Relaxed structures from a DFT study of Sn on Ga's site in free-standing monolayer GaS

They can include metastable forms and reference structures, such as a clean host or a free molecule. Learned potentials proposed many of the starting structures, and made any amorphous part.

A slab (Ga71S72Sn, charge -1), relaxed in r2SCAN+rVV10:
144
Lattice="21.4627 0 0 -10.7314 18.5873 0 0 0 21" pbc="T T F"
S -8.759 17.424 7.743
S -0.01 2.186 7.955
S -5.302 17.544 8.046
S 3.574 2.071 8.066
S 7.179 2.065 8.07
S 10.763 2.061 8.125
S 12.543 5.149 8.137
S 1.801 5.217 8.079
S 5.379 5.173 8.065
S 8.964 5.161 8.1
S 14.32 8.243 8.134
S -3.575 8.254 8.128
S -0.001 8.278 8.107
S 3.588 8.293 8.081
S 7.165 8.268 8.099
S 10.743 8.253 8.115
S -5.358 11.343 8.11
S 12.518 11.35 8.112
S -1.782 11.36 8.113
S 1.799 11.376 8.117
S 5.377 11.385 8.11
S 8.948 11.361 8.115
S -7.135 14.415 8.085
S -3.553 14.444 8.085
S 0.022 14.463 8.121
S -1.751 17.554 8.1
S 1.833 17.557 8.15
S 14.348 2.054 8.175
S 16.117 5.131 8.166
S -1.794 5.16 8.162
S 3.607 14.475 8.158
S 7.193 14.5 8.239
S 10.691 14.466 8.184
S 9.047 17.59 8.234
S 17.92 2.006 8.292
S 5.444 17.566 8.254
Ga 0.385 0.078 8.999
Ga -7.183 18.53 9.048
Ga 1.761 3.115 9.116
Ga 5.372 3.095 9.126
Ga 3.595 6.221 9.144
Ga -8.918 15.537 9.096
Ga -5.352 15.488 9.134
Ga 8.954 3.092 9.17
Ga 12.547 3.084 9.219
Ga -3.569 6.196 9.226
Ga 0.009 6.209 9.183
Ga 7.162 6.193 9.158
Ga 10.746 6.188 9.189
Ga 14.329 6.179 9.218
Ga -5.358 9.291 9.2
Ga -1.786 9.297 9.192
Ga 1.796 9.303 9.173
Ga 5.375 9.312 9.167
Ga 8.951 9.297 9.183
Ga 12.527 9.289 9.193
Ga -3.575 12.392 9.178
Ga 0.005 12.397 9.189
Ga 3.591 12.402 9.203
Ga 7.169 12.395 9.212
Ga 10.734 12.387 9.205
Ga 14.313 12.377 9.181
Ga -1.78 15.49 9.175
Ga 1.807 15.492 9.217
Ga -3.558 18.585 9.152
Ga 0.025 18.58 9.197
Ga -1.721 3.074 9.252
Ga 16.124 3.078 9.284
Ga 5.38 15.5 9.291
Ga 3.62 18.579 9.26
Ga 8.976 15.57 9.35
Ga 7.287 18.537 9.417
Ga -7.284 18.564 11.493
Ga 7.113 0.001 11.586
Sn 21.071 0.135 11.557
Ga 1.779 3.141 11.56
Ga 5.364 3.093 11.558
Ga 8.938 3.09 11.607
Ga 0.01 6.222 11.62
Ga 3.595 6.223 11.577
Ga 7.155 6.186 11.595
Ga 10.738 6.187 11.625
Ga -5.371 9.311 11.636
Ga -1.795 9.306 11.629
Ga 1.789 9.298 11.611
Ga 5.361 9.288 11.603
Ga 8.946 9.287 11.62
Ga 12.523 9.292 11.63
Ga 7.128 12.341 11.64
Ga -3.594 12.406 11.615
Ga -0.014 12.396 11.625
Ga 3.567 12.382 11.641
Ga 10.722 12.381 11.637
Ga 14.287 12.404 11.614
Ga -5.389 15.506 11.569
Ga -1.814 15.494 11.613
Ga 12.472 15.554 11.555
Ga -0.026 18.579 11.632
Ga -1.747 3.132 11.706
Ga 12.532 3.086 11.657
Ga 16.121 3.074 11.716
Ga -3.583 6.22 11.66
Ga 14.322 6.185 11.656
Ga 1.769 15.484 11.655
Ga 5.334 15.472 11.727
Ga 3.555 18.569 11.692
Ga 8.867 15.514 11.822
Ga 7.207 18.465 11.879
S 3.565 2.049 12.573
S -7.191 14.494 12.629
S -5.438 17.576 12.61
S 7.137 2.066 12.663
S 10.716 2.062 12.701
S -1.784 5.234 12.728
S 1.829 5.213 12.655
S 5.364 5.153 12.653
S 8.938 5.156 12.682
S 12.518 5.161 12.718
S 7.15 8.246 12.674
S -3.585 8.295 12.72
S 0.003 8.285 12.697
S 3.582 8.266 12.68
S 10.733 8.251 12.697
S 14.31 8.263 12.71
S 5.34 11.316 12.713
S 8.94 11.333 12.714
S -5.381 11.383 12.698
S -1.806 11.374 12.696
S 1.77 11.353 12.698
S 12.521 11.351 12.706
S 10.759 14.439 12.691
S -3.611 14.474 12.676
S -0.037 14.456 12.703
S 1.732 17.546 12.733
S -9.043 17.59 12.656
S -1.836 17.558 12.683
S 14.299 2.059 12.765
S 17.927 2.065 12.777
S 16.105 5.171 12.751
S 7.087 14.341 12.764
S 3.525 14.422 12.751
S 5.256 17.519 12.826
S 0.088 2.287 12.857
S 8.624 17.269 13.257

A slab (Ga71S72Sn, charge -1), relaxed in HSE06:
144
Lattice="21.5908 0 0 -10.7954 18.6982 0 0 0 21" pbc="T T F"
S -0.011 2.245 7.705
S -8.859 17.568 7.709
S 3.607 2.083 7.898
S 7.223 2.083 7.914
S 5.414 5.216 7.915
S 9.015 5.206 7.95
S 1.818 5.255 7.904
S -0.001 8.333 7.947
S 3.614 8.348 7.94
S -3.58 14.532 7.947
S -5.337 17.647 7.904
S -1.761 17.655 7.938
S 10.822 2.08 7.964
S 14.42 2.072 8.006
S -1.816 5.21 7.972
S 12.608 5.194 7.982
S 16.2 5.173 8.001
S -3.605 8.313 7.972
S 7.211 8.335 7.967
S 10.801 8.324 7.983
S 14.393 8.311 7.992
S -5.4 11.422 7.973
S -1.795 11.43 7.965
S 1.814 11.446 7.976
S 12.578 11.446 8.003
S 5.416 11.464 7.989
S 9.004 11.455 8.009
S -7.193 14.523 7.973
S 0.024 14.547 7.975
S 3.634 14.564 8.027
S 1.84 17.657 7.988
S 18.004 2.006 8.122
S 10.738 14.591 8.124
S 9.093 17.717 8.122
S 7.251 14.609 8.154
S 5.48 17.674 8.151
Ga 0.329 0.194 8.852
Ga 1.765 3.135 8.912
Ga -7.198 18.662 8.913
Ga 7.226 0.002 8.985
Ga -1.744 3.108 9.016
Ga 5.405 3.122 8.96
Ga 9.007 3.12 9.004
Ga 12.616 3.113 9.05
Ga -3.6 6.237 9.05
Ga 0.008 6.245 8.998
Ga 7.205 6.243 9.006
Ga 10.805 6.24 9.035
Ga 3.613 6.258 8.986
Ga -5.395 9.352 9.046
Ga -1.799 9.352 9.028
Ga 1.806 9.359 9.018
Ga 5.406 9.375 9.028
Ga -3.597 12.466 9.028
Ga 0.005 12.469 9.035
Ga -8.977 15.636 9.019
Ga -5.384 15.584 8.999
Ga -1.788 15.584 9.017
Ga 0.025 18.694 9.025
Ga 14.417 0.004 9.097
Ga 16.208 3.103 9.105
Ga 14.405 6.228 9.055
Ga 9.003 9.372 9.052
Ga 12.595 9.364 9.056
Ga -7.195 12.464 9.051
Ga 3.611 12.48 9.065
Ga 7.211 12.485 9.1
Ga 10.79 12.487 9.108
Ga 1.817 15.586 9.064
Ga 5.409 15.589 9.177
Ga 9.022 15.715 9.302
Ga 7.322 18.655 9.299
Ga 7.195 0.002 11.443
Ga 1.767 3.097 11.377
Ga 5.397 3.117 11.417
Ga 3.598 6.23 11.444
Ga -7.229 18.68 11.378
Ga -1.773 3.103 11.495
Ga 8.992 3.118 11.465
Ga 12.6 3.115 11.512
Ga 0.009 6.229 11.459
Ga 7.196 6.23 11.466
Ga 10.798 6.235 11.496
Ga 14.402 6.228 11.517
Ga 17.988 6.232 11.508
Ga -1.803 9.344 11.49
Ga 1.793 9.337 11.48
Ga 5.382 9.334 11.487
Ga -5.396 9.351 11.507
Ga 8.997 9.356 11.514
Ga 12.594 9.36 11.518
Ga 7.161 12.421 11.55
Ga -3.605 12.466 11.49
Ga -0.013 12.459 11.495
Ga 3.581 12.45 11.528
Ga 14.392 12.463 11.509
Ga -8.994 15.612 11.498
Ga -5.397 15.593 11.46
Ga -1.813 15.583 11.479
Ga 1.777 15.575 11.527
Sn 10.57 18.568 11.453
Ga -0.021 18.693 11.485
Ga 3.543 18.69 11.548
Ga 16.202 3.094 11.561
Ga 10.78 12.486 11.564
Ga 5.354 15.558 11.635
Ga 8.89 15.685 11.811
Ga 7.233 18.556 11.809
S 3.585 2.071 12.427
S 7.184 2.081 12.508
S 10.778 2.079 12.547
S -1.788 5.203 12.537
S 1.814 5.185 12.489
S 5.394 5.182 12.509
S 8.99 5.191 12.54
S -0.003 8.3 12.543
S 3.587 8.287 12.541
S 7.189 8.296 12.548
S -7.182 14.549 12.539
S -3.608 14.547 12.542
S -5.397 17.678 12.489
S -1.825 17.663 12.539
S 0.042 2.149 12.584
S 14.373 2.081 12.611
S 18.022 2.093 12.612
S 12.589 5.197 12.572
S 16.196 5.2 12.594
S -3.596 8.314 12.57
S 10.795 8.304 12.573
S 14.396 8.312 12.574
S -5.393 11.427 12.57
S -1.811 11.421 12.557
S 1.771 11.402 12.564
S 5.355 11.37 12.595
S 8.988 11.407 12.614
S 12.601 11.428 12.595
S -0.036 14.533 12.564
S 3.525 14.502 12.632
S 10.824 14.562 12.616
S -8.912 17.661 12.586
S 1.729 17.653 12.593
S 7.101 14.416 12.677
S 5.24 17.642 12.677
S 8.484 17.365 13.295

A slab (Ga71S72Sn, charge -2, net moment 1 μB), relaxed in r2SCAN+rVV10:
144
Lattice="21.4627 0 0 -10.7314 18.5873 0 0 0 21" pbc="T T F"
S -8.779 17.465 7.692
S 8.781 17.465 7.693
S 8.935 11.335 7.943
S 12.529 11.335 7.943
S -7.118 14.413 7.948
S 7.119 14.413 7.946
S 10.732 14.451 7.947
S 7.13 2.066 8.029
S 10.732 2.063 8.02
S 14.334 2.066 8.027
S 5.346 5.141 8.031
S 8.935 5.149 8.01
S 12.529 5.15 8.009
S 16.118 5.141 8.03
S -3.557 8.236 8.008
S 0.001 8.234 8.043
S 3.559 8.236 8.009
S 7.142 8.238 7.991
S 10.732 8.239 7.979
S 14.323 8.238 7.991
S -5.344 11.334 7.969
S -1.781 11.345 8.001
S 1.782 11.345 8.001
S 5.346 11.333 7.968
S -3.561 14.451 7.979
S 0 14.457 7.996
S 3.562 14.451 7.978
S -5.358 17.563 8.011
S -1.788 17.56 8.007
S 1.789 17.56 8.006
S 5.358 17.562 8.01
S 0 1.987 8.102
S 3.511 2.08 8.146
S 17.953 2.08 8.143
S -1.762 5.112 8.133
S 1.764 5.113 8.131
Ga 10.731 18.226 8.839
Ga 8.938 9.286 9.041
Ga 12.526 9.285 9.041
Ga -7.143 12.373 9.029
Ga 7.145 12.373 9.028
Ga 10.732 12.387 9.003
Ga -8.916 15.536 8.971
Ga -5.366 15.484 9.046
Ga 5.367 15.483 9.044
Ga 8.918 15.535 8.971
Ga 5.337 3.085 9.14
Ga 8.928 3.085 9.09
Ga 12.536 3.086 9.089
Ga 16.128 3.085 9.138
Ga -3.555 6.175 9.12
Ga 3.556 6.174 9.121
Ga 7.134 6.178 9.083
Ga 10.732 6.182 9.07
Ga 14.33 6.178 9.082
Ga -5.346 9.279 9.061
Ga -1.782 9.28 9.093
Ga 1.784 9.279 9.093
Ga 5.348 9.279 9.061
Ga -3.574 12.388 9.056
Ga 0.001 12.389 9.07
Ga 3.575 12.387 9.055
Ga -1.791 15.489 9.069
Ga 1.792 15.489 9.068
Ga -7.242 18.539 9.077
Ga 7.24 18.54 9.075
Ga -3.59 18.581 9.094
Ga 0 18.58 9.085
Ga 3.591 18.581 9.092
Ga 0.002 6.18 9.186
Ga -1.688 3.013 9.312
Ga 1.688 3.014 9.313
Sn 0.01 0.428 11.328
Ga 10.732 12.395 11.433
Ga -8.955 15.574 11.421
Ga 8.956 15.575 11.421
Ga 8.93 3.088 11.528
Ga 12.535 3.087 11.527
Ga -3.576 6.235 11.548
Ga 3.576 6.234 11.549
Ga 7.141 6.189 11.52
Ga 10.732 6.19 11.505
Ga 14.323 6.189 11.519
Ga -5.365 9.315 11.496
Ga -1.79 9.311 11.531
Ga 1.792 9.311 11.531
Ga 5.366 9.314 11.495
Ga 8.942 9.298 11.477
Ga 12.522 9.298 11.478
Ga -7.158 12.401 11.461
Ga -3.584 12.405 11.493
Ga 0.001 12.405 11.506
Ga 3.586 12.405 11.492
Ga 7.159 12.401 11.46
Ga -5.381 15.494 11.483
Ga -1.796 15.495 11.507
Ga 1.797 15.495 11.506
Ga 5.383 15.493 11.481
Ga -7.269 18.561 11.525
Ga -3.601 18.582 11.527
Ga 0.001 18.58 11.521
Ga 3.601 18.582 11.525
Ga 7.271 18.559 11.524
Ga 5.331 3.093 11.571
Ga 16.134 3.092 11.569
Ga 0.002 6.22 11.625
Ga -1.645 3.072 11.784
Ga 1.645 3.068 11.783
S 10.732 14.461 12.449
S 8.951 11.364 12.534
S 12.512 11.364 12.534
S -7.175 14.45 12.512
S 7.176 14.45 12.511
S 3.578 2.031 12.636
S 17.887 2.03 12.634
S 7.156 2.058 12.615
S 10.732 2.062 12.592
S 14.309 2.058 12.613
S 5.372 5.179 12.622
S 8.946 5.165 12.587
S 12.518 5.165 12.586
S 16.093 5.178 12.62
S -3.601 8.318 12.604
S 0.001 8.332 12.633
S 3.602 8.318 12.604
S 7.16 8.273 12.565
S 10.732 8.266 12.556
S 14.304 8.273 12.564
S -5.379 11.378 12.561
S -1.795 11.391 12.58
S 1.797 11.391 12.58
S 5.38 11.378 12.56
S -3.586 14.463 12.569
S 0.001 14.469 12.577
S 3.587 14.463 12.567
S -5.38 17.542 12.564
S 5.381 17.541 12.561
S -1.79 17.552 12.59
S 1.792 17.552 12.589
S -1.841 5.291 12.681
S 1.841 5.29 12.684
S -8.944 17.483 12.663
S 8.944 17.485 12.661
S -0.002 2.627 13.308

A slab (Ga71S72Sn, charge +1), relaxed in HSE06:
144
Lattice="21.5908 0 0 -10.7954 18.6982 0 0 0 21" pbc="T T F"
S -0.003 2.132 8.173
S 3.605 2.084 8.196
S 7.202 2.081 8.197
S 10.797 2.079 8.204
S 14.389 2.08 8.208
S 17.983 2.083 8.208
S -1.805 5.201 8.21
S 1.801 5.202 8.206
S 5.401 5.198 8.198
S 8.998 5.195 8.201
S 12.593 5.195 8.205
S 16.189 5.196 8.207
S -3.6 8.312 8.204
S -0.001 8.312 8.205
S 3.598 8.313 8.201
S 7.197 8.311 8.201
S 10.795 8.308 8.201
S 14.393 8.309 8.203
S -5.396 11.424 8.198
S -1.799 11.426 8.203
S 1.799 11.427 8.205
S 5.395 11.426 8.201
S 8.994 11.422 8.199
S 12.594 11.421 8.197
S -7.194 14.537 8.198
S -3.596 14.542 8.198
S 0.001 14.543 8.204
S 3.597 14.543 8.205
S 7.191 14.538 8.207
S 10.793 14.534 8.197
S -8.953 17.634 8.167
S 8.947 17.634 8.173
S -5.39 17.66 8.198
S -1.796 17.66 8.199
S 1.797 17.66 8.205
S 5.389 17.661 8.211
Ga -0.002 0.001 8.97
Ga 3.631 0.016 9.257
Ga 7.212 0.006 9.263
Ga 10.795 0.003 9.27
Ga 14.377 0.007 9.275
Ga 17.959 0.015 9.269
Ga 1.828 3.137 9.262
Ga 5.418 3.129 9.264
Ga 9.002 3.122 9.268
Ga 12.588 3.122 9.274
Ga 16.172 3.129 9.277
Ga 19.761 3.138 9.268
Ga -0.001 6.244 9.272
Ga 3.61 6.244 9.268
Ga 7.204 6.236 9.267
Ga 10.795 6.233 9.27
Ga 14.386 6.236 9.274
Ga 17.978 6.244 9.274
Ga 5.399 9.348 9.268
Ga 8.997 9.342 9.268
Ga 12.593 9.341 9.268
Ga 16.19 9.348 9.27
Ga -1.802 9.352 9.271
Ga 1.8 9.352 9.271
Ga 7.193 12.45 9.268
Ga 10.795 12.442 9.265
Ga 14.396 12.449 9.263
Ga -3.598 12.463 9.266
Ga -0.001 12.466 9.27
Ga 3.596 12.464 9.271
Ga 8.992 15.547 9.262
Ga 12.598 15.546 9.257
Ga -5.388 15.576 9.261
Ga -1.797 15.582 9.267
Ga 1.796 15.583 9.272
Ga 5.387 15.577 9.272
Sn -0.001 0.001 11.654
Ga 3.655 0.015 11.721
Ga 7.217 0.007 11.725
Ga 10.794 0.003 11.733
Ga 14.371 0.007 11.737
Ga 17.935 0.014 11.732
Ga 5.419 3.13 11.728
Ga 9.002 3.122 11.731
Ga 12.587 3.122 11.737
Ga 16.171 3.129 11.74
Ga 1.84 3.159 11.725
Ga 19.751 3.159 11.732
Ga -0.001 6.249 11.732
Ga 3.614 6.249 11.73
Ga 7.204 6.236 11.73
Ga 10.794 6.234 11.733
Ga 14.385 6.236 11.737
Ga 17.975 6.249 11.736
Ga 5.4 9.348 11.731
Ga 8.997 9.341 11.73
Ga 12.593 9.341 11.731
Ga 16.19 9.349 11.732
Ga -1.801 9.353 11.734
Ga 1.801 9.353 11.733
Ga 7.191 12.444 11.73
Ga 10.795 12.44 11.728
Ga 14.398 12.445 11.725
Ga -3.597 12.463 11.729
Ga -0.001 12.466 11.732
Ga 3.596 12.463 11.733
Ga 8.98 15.526 11.726
Ga 12.61 15.526 11.721
Ga -5.384 15.574 11.721
Ga -1.796 15.582 11.729
Ga 1.795 15.582 11.734
Ga 5.383 15.574 11.732
S 3.606 2.081 12.793
S 7.2 2.079 12.797
S 10.793 2.078 12.801
S 14.387 2.08 12.808
S 17.986 2.081 12.803
S 0.001 2.15 12.833
S -1.805 5.209 12.802
S 1.806 5.208 12.798
S 5.401 5.197 12.798
S 8.996 5.195 12.8
S 12.591 5.196 12.804
S 16.188 5.199 12.807
S -3.601 8.317 12.804
S 0 8.314 12.802
S 3.6 8.314 12.801
S 7.197 8.31 12.798
S 10.794 8.31 12.8
S 14.392 8.312 12.801
S -5.397 11.426 12.798
S -1.8 11.428 12.799
S 1.798 11.427 12.8
S 5.395 11.423 12.801
S 8.995 11.422 12.799
S 12.595 11.423 12.797
S -7.188 14.532 12.79
S -3.598 14.543 12.795
S -0.002 14.543 12.799
S 3.595 14.541 12.802
S 7.188 14.531 12.798
S 10.796 14.535 12.793
S -8.932 17.622 12.826
S 8.934 17.622 12.833
S -5.383 17.657 12.79
S -1.798 17.659 12.798
S 1.793 17.659 12.804
S 5.381 17.657 12.803

A slab (Ga71S72Sn, net moment 1 μB), relaxed in HSE06:
144
Lattice="21.5908 0 0 -10.7954 18.6982 0 0 0 21" pbc="T T F"
S -0.011 2.198 7.915
S -8.897 17.59 7.915
S 3.606 2.082 8.041
S -5.362 17.651 8.049
S 7.213 2.081 8.052
S 10.81 2.078 8.086
S 14.405 2.075 8.108
S -1.811 5.208 8.086
S 1.81 5.229 8.05
S 5.409 5.207 8.053
S 9.007 5.2 8.076
S 12.6 5.193 8.096
S 16.193 5.184 8.103
S -3.602 8.313 8.087
S 0 8.325 8.073
S 3.608 8.332 8.07
S 7.205 8.323 8.086
S 10.798 8.316 8.096
S 14.393 8.309 8.099
S -5.397 11.422 8.087
S -1.795 11.429 8.085
S 1.809 11.438 8.093
S 5.408 11.447 8.102
S 8.999 11.437 8.108
S 12.586 11.432 8.103
S -7.191 14.525 8.086
S -3.586 14.536 8.072
S 0.015 14.546 8.092
S 3.618 14.554 8.12
S -1.776 17.657 8.069
S 1.823 17.658 8.101
S 9.029 17.678 8.128
S 17.993 2.044 8.167
S 7.226 14.576 8.188
S 10.766 14.56 8.167
S 5.441 17.668 8.188
Ga 0.163 0.095 8.888
Ga 7.219 0.004 9.122
Ga 10.809 -0.001 9.15
Ga -1.783 3.126 9.139
Ga 1.791 3.132 9.076
Ga 5.41 3.124 9.107
Ga 9.004 3.12 9.136
Ga 0.004 6.246 9.13
Ga 7.204 6.238 9.136
Ga 3.613 6.25 9.122
Ga -1.799 9.352 9.148
Ga 1.804 9.355 9.143
Ga 5.404 9.361 9.15
Ga -3.596 12.464 9.148
Ga -8.98 15.591 9.138
Ga -5.384 15.578 9.129
Ga -1.791 15.583 9.143
Ga -7.187 18.683 9.075
Ga 14.401 0.007 9.19
Ga 12.602 3.116 9.164
Ga 16.189 3.116 9.191
Ga 10.8 6.235 9.155
Ga 14.396 6.231 9.165
Ga 17.985 6.241 9.159
Ga -5.397 9.349 9.159
Ga 9 9.356 9.164
Ga 12.594 9.351 9.165
Ga 0.004 12.468 9.154
Ga 3.605 12.473 9.172
Ga 7.206 12.468 9.19
Ga 10.793 12.462 9.191
Ga 14.397 12.454 9.159
Ga 1.809 15.584 9.172
Ga 5.399 15.583 9.229
Ga 9.012 15.642 9.282
Ga 7.257 18.682 9.282
Ga 1.797 3.118 11.539
Ga -7.195 18.695 11.539
Ga 7.202 0.004 11.581
Ga 10.783 -0.002 11.611
Ga 14.355 0.001 11.647
Ga -1.801 3.128 11.609
Ga 5.406 3.121 11.567
Ga 8.995 3.118 11.597
Ga 12.594 3.118 11.626
Ga 0.004 6.237 11.59
Ga 3.604 6.235 11.582
Ga 7.198 6.23 11.598
Ga 10.796 6.233 11.616
Ga 14.394 6.231 11.627
Ga 17.983 6.239 11.619
Ga -5.398 9.349 11.62
Ga -1.802 9.347 11.61
Ga 1.796 9.343 11.605
Ga 5.39 9.339 11.611
Ga 8.997 9.347 11.626
Ga 12.594 9.35 11.627
Ga 7.179 12.431 11.647
Ga -3.601 12.464 11.61
Ga -0.007 12.461 11.615
Ga 3.588 12.455 11.635
Ga 10.787 12.46 11.65
Ga 14.395 12.454 11.619
Ga -8.986 15.574 11.609
Ga -5.392 15.582 11.589
Ga -1.806 15.582 11.605
Ga 1.785 15.578 11.635
Sn 10.652 18.614 11.566
Ga 16.184 3.112 11.65
Ga 5.364 15.563 11.687
Ga 8.931 15.607 11.767
Ga 7.186 18.63 11.767
S 3.593 2.074 12.6
S 1.808 5.189 12.633
S -5.397 17.669 12.632
S 0.021 2.143 12.704
S 7.189 2.079 12.65
S 10.784 2.078 12.674
S 14.38 2.081 12.714
S 18.003 2.086 12.702
S -1.796 5.204 12.665
S 5.395 5.186 12.65
S 8.992 5.191 12.67
S 12.59 5.196 12.689
S 16.193 5.199 12.7
S -3.598 8.313 12.685
S -0.002 8.304 12.67
S 3.592 8.297 12.669
S 7.192 8.3 12.675
S 10.795 8.305 12.689
S 14.395 8.311 12.688
S -5.395 11.426 12.685
S -1.806 11.423 12.677
S 1.784 11.412 12.683
S 5.376 11.396 12.702
S 8.993 11.413 12.714
S 12.599 11.425 12.7
S -7.186 14.54 12.665
S -3.604 14.545 12.669
S -0.02 14.537 12.683
S 3.558 14.52 12.724
S 7.145 14.475 12.743
S 10.809 14.548 12.701
S -8.928 17.644 12.704
S 5.313 17.648 12.743
S -1.814 17.661 12.668
S 1.761 17.656 12.702
S 8.73 17.506 13.085

A slab (Ga71S72Sn, net moment 1 μB), relaxed in HSE06:
144
Lattice="21.5908 0 0 -10.7954 18.6982 0 0 0 21" pbc="T T F"
S 8.869 17.587 7.985
S -0.01 2.102 8.195
S 10.777 2.076 8.222
S 14.38 2.08 8.197
S 17.992 2.093 8.207
S -1.8 5.198 8.235
S 8.98 5.185 8.227
S 12.582 5.191 8.208
S 16.185 5.198 8.197
S -3.597 8.314 8.2
S 0.001 8.305 8.225
S 3.592 8.295 8.229
S 7.186 8.295 8.222
S 10.787 8.3 8.207
S 14.39 8.308 8.201
S -5.392 11.424 8.199
S -1.798 11.426 8.214
S 1.797 11.421 8.215
S 5.39 11.412 8.207
S 8.992 11.413 8.196
S 12.595 11.418 8.195
S -7.191 14.538 8.23
S -3.601 14.546 8.224
S -0.006 14.543 8.214
S 3.587 14.536 8.195
S 7.182 14.517 8.184
S 10.807 14.535 8.204
S -8.972 17.636 8.189
S -1.814 17.66 8.229
S 1.784 17.66 8.207
S 5.368 17.659 8.185
S 3.57 2.062 8.313
S 7.173 2.073 8.25
S 1.791 5.168 8.273
S 5.382 5.175 8.25
S -5.421 17.665 8.271
Ga 10.674 18.62 9.004
Ga 5.39 15.577 9.247
Ga 8.982 15.59 9.209
Ga 7.196 18.683 9.21
Ga 14.379 0.004 9.265
Ga 5.387 3.11 9.34
Ga 8.982 3.111 9.299
Ga 12.584 3.115 9.274
Ga 16.176 3.122 9.262
Ga 19.786 3.118 9.296
Ga -0.002 6.236 9.308
Ga 3.591 6.226 9.315
Ga 7.185 6.223 9.299
Ga 10.785 6.227 9.28
Ga 14.385 6.231 9.267
Ga 17.978 6.242 9.271
Ga -1.801 9.348 9.279
Ga 1.798 9.347 9.289
Ga 5.391 9.342 9.285
Ga 8.99 9.34 9.274
Ga 12.589 9.342 9.266
Ga 16.191 9.347 9.264
Ga 10.792 12.449 9.26
Ga 14.396 12.448 9.269
Ga -3.6 12.463 9.278
Ga 0.001 12.465 9.279
Ga 3.597 12.463 9.271
Ga 7.193 12.45 9.264
Ga -5.395 15.577 9.305
Ga -1.801 15.581 9.289
Ga 1.797 15.581 9.272
Ga 12.596 15.573 9.29
Ga -3.606 18.694 9.314
Ga -0.009 18.696 9.286
Ga 1.765 3.088 9.371
Ga -7.235 18.683 9.367
Sn 0.271 0.158 11.648
Ga 14.41 0.007 11.724
Ga 18.047 0.009 11.68
Ga 12.59 3.115 11.736
Ga 16.178 3.125 11.722
Ga 10.789 6.229 11.741
Ga 14.385 6.232 11.729
Ga 17.968 6.264 11.729
Ga 8.993 9.346 11.736
Ga 12.589 9.342 11.728
Ga 16.191 9.348 11.726
Ga -1.801 9.357 11.741
Ga 5.403 9.363 11.747
Ga 10.795 12.449 11.719
Ga 14.409 12.429 11.727
Ga -3.593 12.46 11.74
Ga 0.009 12.47 11.74
Ga 3.61 12.477 11.733
Ga 7.212 12.477 11.723
Ga 1.815 15.586 11.734
Ga 5.414 15.591 11.706
Ga 9.031 15.627 11.678
Ga 0.015 18.696 11.747
Ga 1.764 3.144 11.841
Ga 5.387 3.11 11.799
Ga 8.99 3.113 11.761
Ga -1.818 3.175 11.768
Ga 7.191 6.229 11.761
Ga -0.004 6.259 11.769
Ga 3.603 6.254 11.774
Ga 1.804 9.362 11.751
Ga -8.956 15.534 11.76
Ga -5.377 15.565 11.766
Ga -1.785 15.579 11.751
Ga -7.187 18.657 11.836
Ga -3.577 18.691 11.773
S 7.201 2.071 12.844
S 10.8 2.075 12.812
S 14.393 2.079 12.797
S 17.978 2.075 12.769
S 5.394 5.2 12.844
S 8.996 5.194 12.82
S 12.591 5.193 12.801
S 16.184 5.198 12.795
S -1.836 5.252 12.814
S -3.609 8.327 12.805
S -0.002 8.338 12.821
S 3.607 8.339 12.825
S 7.197 8.315 12.812
S 10.793 8.308 12.801
S 14.39 8.309 12.792
S -5.389 11.41 12.804
S -1.791 11.431 12.805
S 1.812 11.443 12.807
S 5.413 11.449 12.8
S 8.998 11.426 12.796
S 12.593 11.418 12.793
S -7.166 14.483 12.811
S -3.577 14.528 12.82
S 0.02 14.546 12.807
S 10.787 14.534 12.766
S 3.623 14.557 12.792
S 7.233 14.576 12.754
S -1.771 17.652 12.825
S 1.826 17.661 12.801
S 5.444 17.674 12.755
S 9.071 17.704 12.759
S 3.579 2.066 12.862
S 1.803 5.251 12.855
S -5.347 17.634 12.853
S -0.074 2.284 13.015
S -8.857 17.494 13.003
